Relaxed crystal structures

TlBO2 (P21), relaxed in r2SCAN+rVV10:
{"group": "P2_1", "cell": {"a": 6.031, "b": 4.335, "c": 6.3, "beta": 127.93}, "sites": [["Tl", "2a", 0.6541, 0.947, 0.3262], ["B", "2a", 0.1293, 0.3706, 0.0314], ["O", "2a", 0.0971, 0.0524, 0.0425], ["O", "2a", 0.3706, 0.4655, 0.0879]]}

Sb2SiO5 (C2/c), relaxed in r2SCAN+rVV10:
{"group": "C2/c", "cell": {"a": 17.173, "b": 4.763, "c": 5.458, "beta": 101.06}, "sites": [["Sb", "8f", 0.1574, 0.2943, 0.2771], ["Si", "4e", 0, 0.804, 0.25], ["O", "4a", 0, 0, 0], ["O", "8f", 0.0804, 0.3786, 0.8187], ["O", "8f", 0.2168, 0.4442, 0.6034]]}

SbAsO3 (P21/c), relaxed in r2SCAN+rVV10:
{"group": "P2_1/n", "cell": {"a": 5.356, "b": 13.858, "c": 4.54, "beta": 91.89}, "sites": [["Sb", "4e", 0.2524, 0.0997, 0.0804], ["As", "4e", 0.3249, 0.3496, 0.0449], ["O", "4e", 0.4086, 0.227, 0.097], ["O", "4e", 0.6272, 0.3968, 0.1609], ["O", "4e", 0.9057, 0.1365, 0.1689]]}
